Relaxed structures from a DFT study of these cases:
- bulk tetragonal (P4mm) BaTiO3; stress-free
- bulk fcc Pt; stress-free
- a shorted capacitor of tetragonal (P4mm) BaTiO3 (001) between Pt(001) electrodes; 16 cation planes thick, ending in TiO2 below and BaO above, fcc Pt strained to fit the film, abrupt single-domain model

They can include metastable forms, forms that only their symmetry keeps from distorting, and reference structures, such as a clean host or a free molecule. Many lattices were held, and may come from another functional. Learned potentials proposed many of the starting structures, and made any amorphous part.

A periodic stack of film and electrode (8 Ba, 24 O, 10 Pt and 8 Ti atoms), relaxed in r2SCAN+rVV10 with its third lattice vector free:
50
Lattice="3.9652 0 0 0 3.9652 0 0 -1.9826 43.6913" pbc="T T T"
O 1.983 0 1.926
O 0 1.983 1.926
Ti 1.983 1.983 2.087
O 1.983 1.983 3.907
Ba 0 0 4.064
O 1.983 0 6.006
O 0 1.983 6.007
Ti 1.983 1.983 6.169
O 1.983 1.983 7.988
Ba 0 0 8.144
O 1.983 0 10.09
O 0 1.983 10.09
Ti 1.983 1.983 10.254
O 1.983 1.983 12.072
Ba 0 0 12.228
O 1.983 0 14.171
O 0 1.983 14.172
Ti 1.983 1.983 14.335
O 1.983 1.983 16.153
Ba 0 0 16.31
O 1.983 0 18.254
O 0 1.983 18.254
Ti 1.983 1.983 18.416
O 1.983 1.983 20.236
Ba 0 0 20.393
O 1.983 0 22.342
O 0 1.983 22.342
Ti 1.983 1.983 22.504
O 1.983 1.983 24.321
Ba 0 0 24.485
O 1.983 0 26.457
O 0 1.983 26.458
Ti 1.983 1.983 26.611
O 1.983 1.983 28.399
Ba 0 0 28.59
Pt 1.983 1.983 31.702
Pt 0 0 31.766
Pt 1.983 0 33.638
Pt 0 1.983 33.648
Pt 0 0 35.575
Pt 1.983 1.983 35.573
Pt 1.983 0 37.513
Pt 0 1.983 37.507
Pt 0 0 39.511
Pt 1.983 1.983 39.514
O 0 0 41.62
O 1.983 1.983 41.618
Ti 1.983 0 41.69
O 1.983 0 43.525
Ba 0 -1.983 43.684

A periodic stack of film and electrode (8 Ba, 24 O, 10 Pt and 8 Ti atoms), relaxed in r2SCAN+rVV10 with its third lattice vector free:
50
Lattice="3.9652 0 0 0 3.9652 0 0 -1.9826 43.6332" pbc="T T T"
Ba 0 0 0.117
O 1.983 1.983 0.303
Ti 1.983 1.983 2.091
O 1.983 0 2.242
O 0 1.983 2.241
Ba 0 0 4.213
O 1.983 1.983 4.373
Ti 1.983 1.983 6.191
O 1.983 0 6.351
O 0 1.983 6.35
Ba 0 0 8.298
O 1.983 1.983 8.452
Ti 1.983 1.983 10.271
O 1.983 0 10.433
O 0 1.983 10.432
Ba 0 0 12.375
O 1.983 1.983 12.528
Ti 1.983 1.983 14.348
O 1.983 0 14.508
O 0 1.983 14.508
Ba 0 0 16.448
O 1.983 1.983 16.6
Ti 1.983 1.983 18.42
O 1.983 0 18.58
O 0 1.983 18.58
Ba 0 0 20.521
O 1.983 1.983 20.673
Ti 1.983 1.983 22.492
O 1.983 0 22.654
O 0 1.983 22.653
Ba 0 0 24.595
O 1.983 1.983 24.749
Ti 1.983 1.983 26.569
O 1.983 0 26.73
O 0 1.983 26.729
Ba 0 0 28.667
O 1.983 1.983 28.825
O 1.983 0 30.734
O 0 1.983 30.731
Ti 1.983 1.983 30.662
Pt 1.983 0 32.839
Pt 0 1.983 32.841
Pt 0 0 34.846
Pt 1.983 1.983 34.837
Pt 1.983 0 36.777
Pt 0 1.983 36.775
Pt 0 0 38.7
Pt 1.983 1.983 38.711
Pt 1.983 0 40.647
Pt 0 1.983 40.581
